Relaxed structures: P63/mmc Co(0001) on P4/mmm BaNb7O9(001)

10 cells of Co(0001) on 3 of BaNb7O9(001), with [1-100] along [100]; the film is strained by +2.0% and −1.9% in the plane and +0.0% along its normal. The learned potential PET-MAD placed the film on the substrate, for up to three pairs of terminations. DFT then relaxed up to 6 Å on each side of the interface, with the rest of the substrate held and the rest of the film rigid, and the same atoms of each slab alone.

The interface (Ba3Co60Nb21O27), relaxed in r2SCAN+rVV10:
111
Lattice="4.1912 0 0 0 12.5736 0 0 0 36" pbc="T T F"
O 2.09 2.096 6.563
O 2.09 6.287 6.563
O 2.09 10.478 6.563
Ba 0.002 0.002 6.669
Ba 0.002 4.193 6.669
Ba 0.002 8.384 6.669
O 2.094 0 8.499
O 0 2.099 8.499
O 2.094 4.191 8.499
O 0 6.29 8.499
O 2.094 8.383 8.499
O 0 10.481 8.499
Nb 2.096 2.097 8.61
Nb 2.096 6.288 8.61
Nb 2.096 10.479 8.61
Nb 4.191 2.093 10.605
Nb 2.098 4.189 10.606
Nb 4.191 6.285 10.605
Nb 2.098 8.381 10.606
Nb 4.191 10.476 10.605
Nb 2.098 12.572 10.606
O 0 4.19 10.691
O 0 8.381 10.691
O 0 12.572 10.691
O 2.094 0.001 12.723
Nb 2.089 2.097 12.747
O 4.186 2.097 12.728
O 2.089 4.191 12.726
Nb 2.094 6.285 12.747
O 4.19 6.285 12.728
O 2.099 8.382 12.721
O 0.003 10.479 12.729
Nb 2.098 10.479 12.744
O 4.185 0.002 14.785
O 4.176 4.192 14.786
O 0.002 8.383 14.782
Nb 2.089 0.001 14.874
Nb 4.177 2.097 14.9
Nb 2.082 4.193 14.878
Nb 4.184 6.288 14.898
Nb 2.095 8.381 14.868
Nb 0.001 10.479 14.897
O 2.089 -0.001 16.896
O 4.163 2.106 16.904
O 2.043 4.195 16.901
O 4.182 6.28 16.905
O 2.124 8.386 16.89
O 0.008 10.48 16.906
Nb 2.097 10.478 16.939
Nb 2.073 2.097 16.961
Nb 2.087 6.293 16.952
Co 1.165 4.367 19.443
Co 3.234 0.609 19.509
Co 1.147 1.863 19.544
Co 3.261 3.105 19.512
Co 3.263 5.645 19.499
Co 1.135 6.887 19.542
Co 3.212 8.148 19.493
Co 1.128 9.401 19.529
Co 3.253 10.659 19.486
Co 1.142 11.935 19.495
Co 1.8 0.601 21.442
Co 3.882 1.857 21.445
Co 1.803 3.129 21.434
Co 3.913 4.377 21.413
Co 1.802 5.622 21.431
Co 3.878 6.9 21.438
Co 1.794 8.148 21.443
Co 3.883 9.399 21.43
Co 1.799 10.668 21.435
Co 3.898 11.921 21.423
Co 3.254 0.604 23.487
Co 1.161 1.864 23.481
Co 3.254 3.121 23.481
Co 1.156 4.377 23.491
Co 3.253 5.632 23.479
Co 1.159 6.887 23.48
Co 3.252 8.148 23.49
Co 1.157 9.409 23.484
Co 3.253 10.664 23.48
Co 1.157 11.919 23.489
Co 1.813 0.604 25.446
Co 3.909 1.862 25.446
Co 1.813 3.119 25.446
Co 3.909 4.376 25.446
Co 1.813 5.634 25.446
Co 3.909 6.891 25.446
Co 1.813 8.149 25.446
Co 3.909 9.406 25.446
Co 1.813 10.663 25.446
Co 3.909 11.921 25.446
Co 3.21 0.604 27.447
Co 1.115 1.862 27.447
Co 3.21 3.119 27.447
Co 1.115 4.376 27.447
Co 3.21 5.634 27.447
Co 1.115 6.891 27.447
Co 3.21 8.149 27.447
Co 1.115 9.406 27.447
Co 3.21 10.663 27.447
Co 1.115 11.921 27.447
Co 1.813 0.604 29.447
Co 3.909 1.862 29.447
Co 1.813 3.119 29.447
Co 3.909 4.376 29.447
Co 1.813 5.634 29.447
Co 3.909 6.891 29.447
Co 1.813 8.149 29.447
Co 3.909 9.406 29.447
Co 1.813 10.663 29.447
Co 3.909 11.921 29.447

The strained slab of P63/mmc Co(0001) alone (Co60), relaxed in r2SCAN+rVV10:
60
Lattice="4.1912 0 0 0 12.5736 0 0 0 23.04" pbc="T T F"
Co 3.232 0.606 6.57
Co 1.137 1.864 6.57
Co 3.232 3.121 6.57
Co 1.137 4.378 6.57
Co 3.232 5.636 6.57
Co 1.137 6.893 6.57
Co 3.232 8.15 6.57
Co 1.137 9.408 6.57
Co 3.232 10.665 6.57
Co 1.137 11.922 6.57
Co 1.807 0.606 8.493
Co 3.903 1.864 8.493
Co 1.807 3.121 8.493
Co 3.903 4.378 8.493
Co 1.807 5.636 8.493
Co 3.903 6.893 8.493
Co 1.807 8.15 8.493
Co 3.903 9.408 8.493
Co 1.807 10.665 8.493
Co 3.903 11.922 8.493
Co 3.25 0.606 10.553
Co 1.154 1.863 10.553
Co 3.25 3.121 10.553
Co 1.154 4.378 10.553
Co 3.25 5.636 10.553
Co 1.154 6.893 10.553
Co 3.25 8.15 10.553
Co 1.154 9.408 10.553
Co 3.25 10.665 10.553
Co 1.154 11.922 10.553
Co 1.824 0.606 12.52
Co 3.92 1.863 12.52
Co 1.824 3.121 12.52
Co 3.92 4.378 12.52
Co 1.824 5.636 12.52
Co 3.92 6.893 12.52
Co 1.824 8.15 12.52
Co 3.92 9.408 12.52
Co 1.824 10.665 12.52
Co 3.92 11.922 12.52
Co 3.221 0.606 14.521
Co 1.126 1.863 14.521
Co 3.221 3.121 14.521
Co 1.126 4.378 14.521
Co 3.221 5.636 14.521
Co 1.126 6.893 14.521
Co 3.221 8.15 14.521
Co 1.126 9.408 14.521
Co 3.221 10.665 14.521
Co 1.126 11.922 14.521
Co 1.824 0.606 16.521
Co 3.92 1.863 16.521
Co 1.824 3.121 16.521
Co 3.92 4.378 16.521
Co 1.824 5.636 16.521
Co 3.92 6.893 16.521
Co 1.824 8.15 16.521
Co 3.92 9.408 16.521
Co 1.824 10.665 16.521
Co 3.92 11.922 16.521

The interface (Ba3Co60Nb21O27), relaxed in r2SCAN+rVV10:
111
Lattice="4.1912 0 0 0 12.5736 0 0 0 38.4" pbc="T T F"
O 2.085 0.005 7.455
O 4.185 2.095 7.457
O 2.085 4.196 7.455
O 4.185 6.286 7.457
O 2.085 8.387 7.455
O 4.185 10.477 7.457
Nb 2.094 2.106 7.586
Nb 2.094 6.297 7.586
Nb 2.094 10.488 7.586
Nb 4.185 2.099 9.486
Nb 2.093 4.183 9.486
Nb 4.185 6.29 9.486
Nb 2.093 8.374 9.486
Nb 4.185 10.481 9.486
Nb 2.093 12.566 9.486
O 4.188 0.003 9.652
O 4.188 4.194 9.652
O 4.188 8.386 9.652
O 2.086 0.005 11.675
Nb 2.093 2.099 11.709
O 4.187 2.096 11.675
O 2.086 4.196 11.675
Nb 2.093 6.29 11.709
O 4.187 6.287 11.675
O 2.086 8.387 11.675
Nb 2.093 10.481 11.709
O 4.187 10.478 11.675
O 4.188 0.002 13.747
O 4.189 4.193 13.748
O 4.188 8.384 13.748
Nb 4.19 2.098 13.799
Nb 2.094 4.19 13.78
Nb 4.19 6.288 13.799
Nb 2.094 8.383 13.78
Nb 4.19 10.479 13.799
Nb 2.093 12.572 13.78
Nb 2.094 2.099 15.846
Nb 2.093 10.478 15.845
O 2.093 0.003 15.879
O 4.189 2.092 15.883
O 2.094 4.194 15.877
Nb 2.094 6.289 15.851
O 4.19 6.287 15.883
O 2.094 8.384 15.876
O 4.189 10.482 15.883
O 2.097 2.114 17.797
O 2.096 6.295 17.797
O 2.096 10.473 17.797
Ba 4.189 4.177 17.931
Ba 4.188 8.393 17.931
Ba 4.182 12.572 17.92
Co 2.072 2.499 20.919
Co 2.072 10.059 20.921
Co 4.167 1.249 21.044
Co 2.072 5.027 20.991
Co 4.167 6.279 21.031
Co 2.072 7.53 20.99
Co 4.167 11.308 21.045
Co 2.071 12.566 21.027
Co 4.165 3.764 21.061
Co 4.165 8.794 21.061
Co 2.73 1.26 22.93
Co 0.654 2.504 22.94
Co 2.723 3.757 22.925
Co 2.735 6.279 22.931
Co 0.644 7.53 22.95
Co 2.723 8.8 22.925
Co 0.654 10.054 22.94
Co 2.73 11.297 22.93
Co 0.644 5.027 22.95
Co 0.638 12.566 22.959
Co 4.179 1.25 24.993
Co 2.085 2.507 24.998
Co 4.178 3.764 24.986
Co 2.086 5.02 24.991
Co 4.178 6.279 24.996
Co 2.086 7.537 24.991
Co 4.178 8.793 24.986
Co 2.085 10.05 24.998
Co 4.179 11.308 24.993
Co 2.087 12.566 24.989
Co 2.754 1.249 26.956
Co 0.658 2.507 26.956
Co 2.754 3.764 26.956
Co 0.658 5.021 26.956
Co 2.754 6.279 26.956
Co 0.658 7.536 26.956
Co 2.754 8.793 26.956
Co 0.658 10.051 26.956
Co 2.754 11.308 26.956
Co 0.658 12.566 26.956
Co 4.151 1.249 28.956
Co 2.055 2.507 28.956
Co 4.151 3.764 28.956
Co 2.055 5.021 28.956
Co 4.151 6.279 28.956
Co 2.055 7.536 28.956
Co 4.151 8.793 28.956
Co 2.055 10.051 28.956
Co 4.151 11.308 28.956
Co 2.055 12.566 28.956
Co 2.754 1.249 30.957
Co 0.658 2.507 30.957
Co 2.754 3.764 30.957
Co 0.658 5.021 30.957
Co 2.754 6.279 30.957
Co 0.658 7.536 30.957
Co 2.754 8.793 30.957
Co 0.658 10.051 30.957
Co 2.754 11.308 30.957
Co 0.658 12.566 30.957
